Relaxed structures: P63/mmc Ti2AlC(0001) on Cc Cu2GeSe3(010)

11 cells of Ti2AlC(0001) on 2 of Cu2GeSe3(010), with [14-50] along [101]; the film is strained by +1.6% and −3.8% in the plane and +0.7% along its normal. The learned potential PET-MAD placed the film on the substrate, for up to three pairs of terminations. DFT then relaxed up to 6 Å on each side of the interface, with the rest of the substrate held and the rest of the film rigid, and the same atoms of each slab alone.

The strained slab of P63/mmc Ti2AlC(0001) alone (22 Al, 22 C and 44 Ti atoms), relaxed in r2SCAN+rVV10:
88
Lattice="-4.5255 6.4211 0 -8.9833 -6.4211 0 0 0 25.6" pbc="T T F"
Ti -8.337 -5.145 7.093
Ti -10.799 -3.393 7.093
Ti -7.939 -2.226 7.093
Ti -5.077 -1.058 7.093
Ti -10.401 -0.475 7.093
Ti -2.216 0.109 7.093
Ti -7.539 0.693 7.093
Ti -4.678 1.86 7.093
Ti -10.002 2.444 7.093
Ti -7.14 3.611 7.093
Ti -4.279 4.779 7.093
C -9.033 -3.579 8.23
C -6.172 -2.412 8.23
C -11.495 -1.828 8.23
C -3.31 -1.244 8.23
C -8.634 -0.66 8.23
C -0.449 -0.077 8.23
C -5.772 0.507 8.23
C -11.096 1.091 8.23
C -2.911 1.675 8.23
C -8.235 2.258 8.23
C -5.373 3.426 8.23
Ti -7.263 -3.767 9.407
Ti -4.402 -2.6 9.407
Ti -9.726 -2.016 9.407
Ti -6.864 -0.849 9.407
Ti -12.188 -0.265 9.407
Ti -4.003 0.319 9.407
Ti -9.326 0.903 9.407
Ti -1.141 1.486 9.407
Ti -6.465 2.07 9.407
Ti -3.604 3.238 9.407
Ti -6.066 4.989 9.407
Al -8.386 -5.092 11.681
Al -5.524 -3.925 11.681
Al -10.848 -3.341 11.681
Al -7.987 -2.174 11.681
Al -5.125 -1.006 11.681
Al -10.449 -0.423 11.681
Al -2.264 0.161 11.681
Al -7.587 0.745 11.681
Al -4.726 1.913 11.681
Al -7.188 3.664 11.681
Al -4.327 4.831 11.681
Ti -7.284 -3.743 13.941
Ti -4.423 -2.575 13.941
Ti -9.747 -1.992 13.941
Ti -6.885 -0.824 13.941
Ti -12.209 -0.24 13.941
Ti -4.024 0.343 13.941
Ti -9.348 0.927 13.941
Ti -1.163 1.511 13.941
Ti -6.486 2.094 13.941
Ti -3.625 3.262 13.941
Ti -6.087 5.013 13.941
C -9.053 -3.555 15.097
C -6.192 -2.388 15.097
C -11.515 -1.804 15.097
C -3.33 -1.221 15.097
C -8.654 -0.637 15.097
C -0.469 -0.053 15.097
C -5.793 0.531 15.097
C -11.116 1.114 15.097
C -2.931 1.698 15.097
C -8.255 2.282 15.097
C -5.393 3.449 15.097
Ti -8.36 -5.117 16.265
Ti -10.823 -3.366 16.265
Ti -7.961 -2.198 16.265
Ti -5.1 -1.031 16.265
Ti -10.424 -0.447 16.265
Ti -2.238 0.137 16.265
Ti -7.562 0.721 16.265
Ti -4.701 1.888 16.265
Ti -10.024 2.472 16.265
Ti -7.163 3.639 16.265
Ti -4.302 4.807 16.265
Al -7.242 -3.774 18.51
Al -4.381 -2.606 18.51
Al -9.704 -2.023 18.51
Al -6.843 -0.855 18.51
Al -12.167 -0.272 18.51
Al -3.982 0.312 18.51
Al -9.305 0.896 18.51
Al -1.12 1.48 18.51
Al -6.444 2.063 18.51
Al -3.583 3.231 18.51
Al -6.045 4.982 18.51
